Relaxed crystal structures

SmPtP (P-6m2), relaxed in r2SCAN:
{"group": "P-6m2", "cell": {"a": 4.142, "c": 4}, "sites": [["Sm", "1a", 0, 0, 0], ["Pt", "1d", "1/3", "2/3", 0.5], ["P", "1f", "2/3", "1/3", 0.5]]}

SrPtP (P-6m2), relaxed in r2SCAN:
{"group": "P-6m2", "cell": {"a": 4.093, "c": 4.545}, "sites": [["Sr", "1a", 0, 0, 0], ["Pt", "1d", "1/3", "2/3", 0.5], ["P", "1f", "2/3", "1/3", 0.5]]}

KSrPt2P2 (P-6m2), relaxed in r2SCAN:
{"group": "P-6m2", "cell": {"a": 4.033, "c": 9.776}, "sites": [["Sr", "1a", 0, 0, 0], ["K", "1b", 0, 0, 0.5], ["Pt", "2h", "1/3", "2/3", 0.2337], ["P", "2i", "2/3", "1/3", 0.2343]]}

ThPtP (P-6m2), relaxed in PBEsol:
{"group": "P-6m2", "cell": {"a": 4.182, "c": 3.925}, "sites": [["Th", "1a", 0, 0, 0], ["Pt", "1d", "1/3", "2/3", 0.5], ["P", "1f", "2/3", "1/3", 0.5]]}

ThPtP (I41md), relaxed in r2SCAN:
{"group": "I4_1md", "cell": {"a": 4.127, "c": 14.458}, "sites": [["Th", "4a", 0, 0, 0], ["Pt", "4a", 0, 0, 0.5833], ["P", "4a", 0, 0, 0.4164]]}

PaPtP (P-6m2), relaxed in r2SCAN:
{"group": "P-6m2", "cell": {"a": 4.085, "c": 3.936}, "sites": [["Pa", "1a", 0, 0, 0], ["Pt", "1d", "1/3", "2/3", 0.5], ["P", "1f", "2/3", "1/3", 0.5]]}

Pa3RhPt2P3 (P-6m2), relaxed in r2SCAN:
{"group": "P-6m2", "cell": {"a": 4.109, "c": 11.493}, "sites": [["Pa", "2g", 0, 0, 0.1595], ["Pa", "1b", 0, 0, 0.5], ["Rh", "1c", "1/3", "2/3", 0], ["P", "1e", "2/3", "1/3", 0], ["Pt", "2h", "1/3", "2/3", 0.3321], ["P", "2i", "2/3", "1/3", 0.3304]]}

Pa3RuPt2P3 (P-6m2), relaxed in PBEsol:
{"group": "P-6m2", "cell": {"a": 4.116, "c": 11.11}, "sites": [["Pa", "2g", 0, 0, 0.1558], ["Pa", "1b", 0, 0, 0.5], ["Ru", "1c", "1/3", "2/3", 0], ["P", "1e", "2/3", "1/3", 0], ["Pt", "2h", "1/3", "2/3", 0.3341], ["P", "2i", "2/3", "1/3", 0.3289]]}

ThPaPt2P2 (P-6m2), relaxed in r2SCAN:
{"group": "P-6m2", "cell": {"a": 4.161, "c": 7.869}, "sites": [["Pa", "1a", 0, 0, 0], ["Th", "1b", 0, 0, 0.5], ["Pt", "2h", "1/3", "2/3", 0.2312], ["P", "2i", "2/3", "1/3", 0.248]]}

LaPtP (P-6m2), relaxed in PBEsol:
{"group": "P-6m2", "cell": {"a": 4.192, "c": 4.054}, "sites": [["La", "1a", 0, 0, 0], ["Pt", "1d", "1/3", "2/3", 0.5], ["P", "1f", "2/3", "1/3", 0.5]]}

Pa3Pt2CuP3 (P-6m2), relaxed in r2SCAN:
{"group": "P-6m2", "cell": {"a": 4.049, "c": 11.81}, "sites": [["Pa", "2g", 0, 0, 0.1635], ["Pa", "1b", 0, 0, 0.5], ["Cu", "1c", "1/3", "2/3", 0], ["P", "1e", "2/3", "1/3", 0], ["Pt", "2h", "1/3", "2/3", 0.3309], ["P", "2i", "2/3", "1/3", 0.3329]]}
